Relaxed structures from a DFT study of benzotriazole adsorbed on bare NiSi(010), in the setting Pnma, whose b is the shortest axis

They can include metastable forms and reference structures, such as a clean host or a free molecule. Learned potentials proposed many of the starting structures, and made any amorphous part.

A slab (C6H5N3Ni40Si40), relaxed in r2SCAN+rVV10 with the first 32 atoms held:
94
Lattice="10.1792 0 0 0 11.0949 0 0 0 28" pbc="T T F"
Si 4.181 0.468 5
Si 9.271 0.468 5
Si 1.636 2.305 5
Si 6.726 2.305 5
Ni 5.048 3.819 5
Ni 10.138 3.819 5
Ni 2.503 4.502 5
Ni 7.593 4.502 5
Si 4.181 6.016 5
Si 9.271 6.016 5
Si 1.636 7.853 5
Si 6.726 7.853 5
Ni 5.048 9.367 5
Ni 10.138 9.367 5
Ni 2.503 10.049 5
Ni 7.593 10.049 5
Ni 2.586 1.046 6.674
Ni 7.676 1.046 6.674
Ni 0.041 1.728 6.674
Ni 5.131 1.728 6.674
Si 3.453 3.242 6.674
Si 8.543 3.242 6.674
Si 0.908 5.079 6.674
Si 5.998 5.079 6.674
Ni 2.586 6.593 6.674
Ni 7.676 6.593 6.674
Ni 0.041 7.276 6.674
Ni 5.131 7.276 6.674
Si 3.453 8.79 6.674
Si 8.543 8.79 6.674
Si 0.908 10.627 6.674
Si 5.998 10.627 6.674
Si 4.191 5.861 8.214
Si 9.256 5.853 8.187
Si 1.651 8.015 8.201
Si 6.702 8.008 8.205
Ni 7.552 4.407 8.35
Ni 10.106 9.453 8.346
Si 4.181 0.572 8.421
Si 9.251 0.551 8.399
Si 1.63 2.23 8.389
Ni 5.037 3.721 8.379
Ni 10.117 3.733 8.354
Ni 2.482 4.404 8.383
Ni 5.016 9.478 8.405
Ni 2.502 10.138 8.358
Ni 7.57 10.144 8.371
Si 6.725 2.19 8.455
Ni 7.659 6.614 9.646
Ni 0.037 7.255 9.599
Ni 2.595 6.612 9.655
Ni 5.111 7.264 9.689
Si 0.874 5.178 9.89
Si 5.962 5.15 9.929
Si 8.501 8.713 9.895
Si 3.379 8.735 9.996
Ni 0.017 1.701 10.131
Si 8.583 3.323 10.146
Si 0.956 10.54 10.109
Ni 2.55 1.089 10.165
Si 3.461 3.282 10.195
Si 6.125 10.573 10.194
Ni 7.696 1.13 10.336
Ni 5.111 1.686 10.258
Ni 10.09 8.905 11.447
Ni 2.422 4.868 11.502
Ni 7.571 4.929 11.506
Ni 5.062 8.991 11.497
Si 4.125 11.083 11.507
Ni 4.969 4.143 11.608
Ni 10.031 4.256 11.583
Si 4.243 6.348 11.599
Si 9.326 6.482 11.593
Si 1.697 7.442 11.584
Si 6.869 7.549 11.599
Ni 7.654 9.77 11.638
Si 1.457 2.687 11.653
Si 6.709 2.768 11.67
Si 9.468 0.114 11.752
Ni 2.356 9.716 11.751
N 0.458 0.549 13.121
N 1.237 1.737 13.169
N 1.417 10.571 13.458
H 0.879 9.839 13.916
C 2.261 1.498 14.085
C 2.356 0.13 14.319
H 3.12 3.441 14.449
C 3.178 2.377 14.645
C 3.338 10.676 15.117
H 3.419 9.606 15.258
C 4.167 1.835 15.463
C 4.242 0.466 15.706
H 4.893 2.497 15.918
H 5.021 0.077 16.35

A slab (C6H5N3Ni40Si40), relaxed in r2SCAN+rVV10 with the first 32 atoms held:
94
Lattice="10.1792 0 0 0 11.0949 0 0 0 28" pbc="T T F"
Si 4.181 0.468 5
Si 9.271 0.468 5
Si 1.636 2.305 5
Si 6.726 2.305 5
Ni 5.048 3.819 5
Ni 10.138 3.819 5
Ni 2.503 4.502 5
Ni 7.593 4.502 5
Si 4.181 6.016 5
Si 9.271 6.016 5
Si 1.636 7.853 5
Si 6.726 7.853 5
Ni 5.048 9.367 5
Ni 10.138 9.367 5
Ni 2.503 10.049 5
Ni 7.593 10.049 5
Ni 2.586 1.046 6.674
Ni 7.676 1.046 6.674
Ni 0.041 1.728 6.674
Ni 5.131 1.728 6.674
Si 3.453 3.242 6.674
Si 8.543 3.242 6.674
Si 0.908 5.079 6.674
Si 5.998 5.079 6.674
Ni 2.586 6.593 6.674
Ni 7.676 6.593 6.674
Ni 0.041 7.276 6.674
Ni 5.131 7.276 6.674
Si 3.453 8.79 6.674
Si 8.543 8.79 6.674
Si 0.908 10.627 6.674
Si 5.998 10.627 6.674
Si 4.155 5.846 8.207
Si 9.286 5.85 8.199
Si 1.643 8.015 8.2
Si 6.712 8.02 8.181
Si 9.259 0.518 8.356
Si 4.182 0.579 8.435
Si 1.638 2.214 8.397
Si 6.717 2.238 8.389
Ni 5.024 3.722 8.392
Ni 10.129 3.731 8.365
Ni 2.454 4.389 8.42
Ni 7.58 4.401 8.386
Ni 5.008 9.465 8.354
Ni 10.107 9.455 8.368
Ni 2.491 10.147 8.368
Ni 7.562 10.136 8.354
Ni 7.679 6.627 9.593
Ni 0.038 7.281 9.634
Ni 5.115 7.259 9.63
Ni 2.559 6.612 9.664
Si 5.981 5.164 9.895
Si 3.413 8.714 9.915
Si 8.502 8.715 9.902
Si 0.805 5.167 10.004
Ni 7.659 1.087 10.107
Ni 0.021 1.635 10.082
Ni 2.559 1.07 10.192
Si 3.489 3.257 10.223
Si 0.91 10.572 10.193
Si 6.053 10.568 10.154
Ni 5.138 1.667 10.289
Si 8.777 3.405 10.26
Ni 2.481 4.872 11.473
Ni 7.57 4.971 11.464
Si 4.302 6.293 11.55
Ni 5.03 8.964 11.479
Ni 10.057 9.002 11.525
Si 4.146 0.027 11.632
Si 9.112 0.143 11.648
Si 6.869 2.64 11.646
Si 1.447 2.721 11.571
Ni 5.086 4.074 11.577
Si 9.27 6.584 11.61
Si 6.764 7.422 11.569
Si 1.697 7.519 11.586
Ni 2.434 9.72 11.593
Ni 7.504 9.657 11.607
Ni 10.083 4.448 11.947
N 8.994 1.347 13.081
N 7.756 2.065 13.206
H 1.599 0.888 13.413
C 1.247 1.915 13.479
C 9.994 2.115 13.531
H 7.501 3.984 13.832
C 9.473 3.374 13.931
N 8.108 3.188 14.036
C 2.023 2.862 14.28
C 0.147 4.427 14.273
H 3.056 2.618 14.492
C 1.511 4.083 14.586
H 9.92 5.377 14.592
H 2.129 4.834 15.062

A slab (C6H5N3Ni40Si40), relaxed in r2SCAN+rVV10 with the first 32 atoms held:
94
Lattice="10.1792 0 0 0 11.0949 0 0 0 28" pbc="T T F"
Si 4.181 0.468 5
Si 9.271 0.468 5
Si 1.636 2.305 5
Si 6.726 2.305 5
Ni 5.048 3.819 5
Ni 10.138 3.819 5
Ni 2.503 4.502 5
Ni 7.593 4.502 5
Si 4.181 6.016 5
Si 9.271 6.016 5
Si 1.636 7.853 5
Si 6.726 7.853 5
Ni 5.048 9.367 5
Ni 10.138 9.367 5
Ni 2.503 10.049 5
Ni 7.593 10.049 5
Ni 2.586 1.046 6.674
Ni 7.676 1.046 6.674
Ni 0.041 1.728 6.674
Ni 5.131 1.728 6.674
Si 3.453 3.242 6.674
Si 8.543 3.242 6.674
Si 0.908 5.079 6.674
Si 5.998 5.079 6.674
Ni 2.586 6.593 6.674
Ni 7.676 6.593 6.674
Ni 0.041 7.276 6.674
Ni 5.131 7.276 6.674
Si 3.453 8.79 6.674
Si 8.543 8.79 6.674
Si 0.908 10.627 6.674
Si 5.998 10.627 6.674
Si 4.192 5.869 8.213
Si 9.26 5.877 8.215
Si 1.626 8.002 8.2
Si 6.73 7.999 8.225
Ni 10.098 9.45 8.336
Si 4.178 0.545 8.397
Si 9.262 0.569 8.436
Si 1.61 2.227 8.388
Si 6.718 2.211 8.421
Ni 5.04 3.737 8.366
Ni 10.115 3.735 8.378
Ni 2.475 4.409 8.362
Ni 7.57 4.41 8.368
Ni 5.025 9.464 8.392
Ni 2.482 10.131 8.361
Ni 7.577 10.139 8.371
Ni 2.585 6.604 9.636
Ni 7.681 6.618 9.705
Ni 0.034 7.262 9.676
Ni 5.137 7.268 9.694
Si 0.875 5.154 9.918
Si 5.98 5.162 9.929
Si 3.415 8.693 9.906
Si 8.521 8.734 9.932
Ni 2.535 1.062 10.121
Si 3.475 3.294 10.139
Si 0.919 10.541 10.138
Ni 7.651 1.085 10.244
Ni 5.095 1.691 10.185
Si 8.612 3.29 10.167
Si 6.001 10.602 10.197
Ni 0.023 1.646 10.293
Ni 2.469 4.91 11.485
Ni 7.587 4.865 11.508
Ni 4.967 9.047 11.51
Ni 10.112 8.957 11.531
Si 6.675 2.732 11.589
Ni 10.15 4.08 11.613
Ni 4.973 4.151 11.586
Si 9.401 6.308 11.608
Si 4.262 6.363 11.617
Si 1.702 7.415 11.607
Si 6.77 7.539 11.602
Ni 2.391 9.648 11.577
Ni 7.516 9.736 11.603
Si 9.245 0.028 11.684
Si 3.989 0.124 11.654
Si 1.707 2.607 11.696
N 3.739 1.157 13.14
N 2.636 2.015 13.186
H 6.349 0.255 13.809
C 4.681 1.614 14.031
H 2.531 3.868 13.988
N 2.888 2.94 14.219
C 5.972 1.156 14.283
C 4.188 2.775 14.646
C 6.739 1.882 15.193
H 7.744 1.547 15.416
C 4.965 3.516 15.522
C 6.249 3.043 15.789
H 4.591 4.425 15.976
H 6.882 3.598 16.469

A slab (C6H5N3Ni40Si40), relaxed in rev-vdW-DF2 with the first 32 atoms held:
94
Lattice="10.2708 0 0 0 11.1947 0 0 0 28.252" pbc="T T F"
Si 4.219 0.472 5.045
Si 9.354 0.472 5.045
Si 1.651 2.326 5.045
Si 6.787 2.326 5.045
Ni 5.093 3.853 5.045
Ni 10.229 3.853 5.045
Ni 2.526 4.543 5.045
Ni 7.661 4.543 5.045
Si 4.219 6.07 5.045
Si 9.354 6.07 5.045
Si 1.651 7.924 5.045
Si 6.787 7.924 5.045
Ni 5.093 9.451 5.045
Ni 10.229 9.451 5.045
Ni 2.526 10.139 5.045
Ni 7.661 10.139 5.045
Ni 2.609 1.055 6.734
Ni 7.745 1.055 6.734
Ni 0.041 1.744 6.734
Ni 5.177 1.744 6.734
Si 3.484 3.271 6.734
Si 8.62 3.271 6.734
Si 0.916 5.125 6.734
Si 6.052 5.125 6.734
Ni 2.609 6.652 6.734
Ni 7.745 6.652 6.734
Ni 0.041 7.341 6.734
Ni 5.177 7.341 6.734
Si 3.484 8.869 6.734
Si 8.62 8.869 6.734
Si 0.916 10.723 6.734
Si 6.052 10.723 6.734
Si 4.222 5.946 8.311
Si 9.326 5.929 8.277
Si 6.746 8.049 8.298
Si 1.657 8.063 8.291
Ni 5.082 3.772 8.438
Ni 10.206 3.777 8.422
Ni 2.507 4.453 8.45
Ni 7.62 4.455 8.419
Ni 10.2 9.532 8.415
Ni 2.521 10.216 8.426
Ni 7.634 10.222 8.434
Si 9.319 0.549 8.467
Si 4.202 0.567 8.489
Si 6.771 2.218 8.518
Si 1.631 2.253 8.459
Ni 5.061 9.55 8.468
Ni 0.034 7.317 9.721
Ni 2.618 6.676 9.792
Ni 7.723 6.677 9.783
Ni 5.158 7.325 9.849
Si 0.89 5.219 9.972
Si 6.027 5.179 10.021
Si 8.584 8.803 9.976
Si 3.43 8.834 10.085
Ni 2.57 1.098 10.247
Ni 0.014 1.713 10.204
Si 8.659 3.343 10.214
Si 0.971 10.63 10.189
Ni 5.16 1.703 10.318
Si 3.502 3.306 10.25
Si 6.167 10.679 10.252
Ni 7.764 1.136 10.394
Si 4.17 0.057 11.649
Ni 2.44 4.85 11.597
Ni 7.643 4.904 11.608
Ni 10.175 9.008 11.554
Ni 5.11 9.152 11.608
Si 1.463 2.69 11.738
Ni 5.021 4.127 11.698
Ni 10.12 4.274 11.669
Si 4.268 6.321 11.729
Si 9.39 6.505 11.718
Si 1.725 7.577 11.709
Si 6.924 7.694 11.72
Ni 7.725 9.905 11.719
Si 9.549 0.131 11.837
Si 6.773 2.739 11.785
Ni 2.393 9.846 11.843
N 0.457 0.561 13.218
N 1.223 1.754 13.277
N 1.421 10.688 13.565
H 0.882 9.932 14.004
C 2.242 1.526 14.211
C 2.348 0.151 14.443
H 3.075 3.489 14.595
C 3.141 2.418 14.791
C 3.328 10.805 15.258
H 3.421 9.727 15.399
C 4.126 1.883 15.628
C 4.215 0.507 15.867
H 4.841 2.556 16.102
H 4.993 0.123 16.527

A slab (C6H5N3Ni40Si40), relaxed in vdW-DF2 with the first 32 atoms held:
94
Lattice="10.5823 0 0 0 11.5342 0 0 0 29.1088" pbc="T T F"
Si 4.347 0.486 5.198
Si 9.638 0.486 5.198
Si 1.701 2.396 5.198
Si 6.992 2.396 5.198
Ni 5.248 3.97 5.198
Ni 10.54 3.97 5.198
Ni 2.602 4.68 5.198
Ni 7.894 4.68 5.198
Si 4.347 6.254 5.198
Si 9.638 6.254 5.198
Si 1.701 8.164 5.198
Si 6.992 8.164 5.198
Ni 5.248 9.738 5.198
Ni 10.54 9.738 5.198
Ni 2.602 10.447 5.198
Ni 7.894 10.447 5.198
Ni 2.688 1.087 6.938
Ni 7.98 1.087 6.938
Ni 0.043 1.796 6.938
Ni 5.334 1.796 6.938
Si 3.59 3.37 6.938
Si 8.881 3.37 6.938
Si 0.944 5.28 6.938
Si 6.236 5.28 6.938
Ni 2.688 6.854 6.938
Ni 7.98 6.854 6.938
Ni 0.043 7.564 6.938
Ni 5.334 7.564 6.938
Si 3.59 9.138 6.938
Si 8.881 9.138 6.938
Si 0.944 11.048 6.938
Si 6.236 11.048 6.938
Si 4.334 6.212 8.638
Si 9.59 6.184 8.586
Si 1.689 8.233 8.606
Si 6.924 8.216 8.609
Si 4.313 0.497 8.673
Si 9.605 0.498 8.673
Si 1.671 2.389 8.661
Si 6.968 2.37 8.692
Ni 5.263 3.973 8.656
Ni 10.54 3.962 8.653
Ni 2.617 4.62 8.7
Ni 7.881 4.624 8.658
Ni 5.244 9.806 8.701
Ni 10.542 9.795 8.675
Ni 2.621 10.444 8.659
Ni 7.89 10.46 8.655
Ni 10.581 7.518 10.192
Si 0.931 5.389 10.293
Ni 2.674 6.902 10.275
Ni 7.92 6.901 10.262
Si 8.829 9.06 10.296
Ni 2.66 1.15 10.446
Ni 0.025 1.738 10.449
Si 3.647 3.327 10.44
Si 8.906 3.34 10.411
Si 6.227 5.332 10.365
Ni 5.295 7.519 10.37
Si 3.573 9.113 10.443
Si 1.035 11.048 10.412
Ni 7.984 1.178 10.518
Ni 5.32 1.725 10.455
Si 6.344 11.072 10.459
Ni 10.506 9.56 11.738
Ni 2.532 4.735 11.829
Ni 10.436 4.218 11.874
Ni 7.885 4.756 11.879
Ni 5.294 9.679 11.911
Si 4.328 0.216 11.984
Si 1.52 2.664 12.046
Ni 5.218 4.058 11.952
Si 1.659 8.083 12.046
Ni 7.994 10.385 11.965
Si 6.983 2.62 12.127
Si 4.307 6.197 12.075
Si 9.576 6.383 12.078
Si 7.094 8.229 12.097
Ni 2.513 10.295 12.137
Si 9.876 0.234 12.175
N 0.424 0.644 13.621
N 1.205 1.862 13.655
N 1.456 11.107 13.977
H 0.938 10.346 14.415
C 2.2 1.654 14.643
C 2.334 0.28 14.886
H 2.947 3.636 15.072
C 3.042 2.576 15.266
C 3.3 11.309 15.747
H 3.416 10.244 15.902
C 4.014 2.076 16.148
C 4.138 0.701 16.391
H 4.678 2.769 16.648
H 4.894 0.344 17.078
